Tetragonal MgZr2As3Cl from first principles

This crystal was built from MgZr2N3I (P4/mmm; itself a randomly generated crystal) by replacing I by Cl, then replacing N by As.

The DFT code relaxed the cell in PBEsol, with the DFT code's soft PAW datasets, plane waves to 420 eV, Gaussian smearing of 0.1 eV. A copy was also relaxed with the machine-learned potential MACE-MPA-0 and r2SCAN.

Computing times, on virtual CPUs of a shared Intel Xeon (Granite Rapids) server
Method | k-points | One run
PBEsol | 11×11×4 | 69 s on 1 CPU
r2SCAN | 11×11×4 | 1.9 min on 1 CPU
MACE-MPA-0 | n/a | under 1 s on 1 CPU
One run is the wall time to compute the 7-atom cell from scratch, at fixed geometry with those k-points, plus any analysis of its bands, orbitals and charges, which differs between methods.

The density of states is a broadened average over interpolated bands, and can be 20% or more from the value at the Fermi level itself.

The crystal is tetragonal (P4/mmm). Its primitive cell in POSCAR format:
MgZr2As3Cl
1.0
3.7934 0 0
0 3.7934 0
0 0 10.4834
As Mg Zr Cl
3 1 2 1
Direct
0.5 0.5 0.23
0 0 0.5
0.5 0.5 0.77
0.5 0.5 0.5
0 0 0.2444
0 0 0.7556
0 0 0

At 0 K, PBEsol finds no imaginary vibration at the zone centre.

Formation energy (eV/atom): PBEsol gives −0.960, MACE-MPA-0 gives −0.927, r2SCAN gives −1.144
Volume per atom (Å³): PBEsol gives 21.55, MACE-MPA-0 gives 22.33, r2SCAN gives 22.19
Bulk modulus (GPa): PBEsol gives 86, MACE-MPA-0 gives 66, r2SCAN gives 86
Density of states at E_F (states/eV per atom): PBEsol gives 0.32, r2SCAN gives 0.24
Shear modulus (GPa): PBEsol gives 45, MACE-MPA-0 gives 35, r2SCAN gives 49
Debye temperature from elasticity (K): PBEsol gives 351, MACE-MPA-0 gives 311, r2SCAN gives 368
Highest phonon at Γ (cm⁻¹): PBEsol gives 268, MACE-MPA-0 gives 226

It has no band gap in PBEsol, and the states at the Fermi level are mainly As p and Zr d.